Relaxed surfaces of CdMg2Cl6 (P-31m)

Miller indices refer to the conventional cell with roughly a = 6.4 Å, c = 5.8 Å. A slab's termination, or an adsorbate's site, needn't be the most stable one. Unless it was free, the lattice is the bulk crystal's, which may come from another functional.

A (0001) slab (3 Cd, 18 Cl and 6 Mg atoms), relaxed in r2SCAN+rVV10:
27
Lattice="6.3974 0 0 -3.1987 5.5403 0 0 0 28.8608" pbc="T T F"
Cl 4.169 0 7.179
Cl 1.114 1.93 7.179
Cl -2.084 3.61 7.179
Cd 0 0 8.571
Mg 3.199 1.847 8.575
Mg 0 3.694 8.575
Cl 2.223 0 9.97
Cl -1.112 1.926 9.97
Cl 2.087 3.615 9.97
Cl 4.173 0 13.037
Cl 1.112 1.926 13.037
Cl -2.087 3.614 13.037
Cd 0 0 14.43
Mg 3.199 1.847 14.43
Mg 0 3.694 14.43
Cl 2.224 0 15.824
Cl -1.112 1.926 15.824
Cl 2.087 3.614 15.824
Cl 4.174 0 18.891
Cl 1.112 1.926 18.891
Cl -2.087 3.615 18.891
Cd 0 0 20.289
Mg 3.199 1.847 20.286
Mg 0 3.694 20.286
Cl 2.229 0 21.682
Cl -1.114 1.93 21.682
Cl 2.084 3.61 21.682
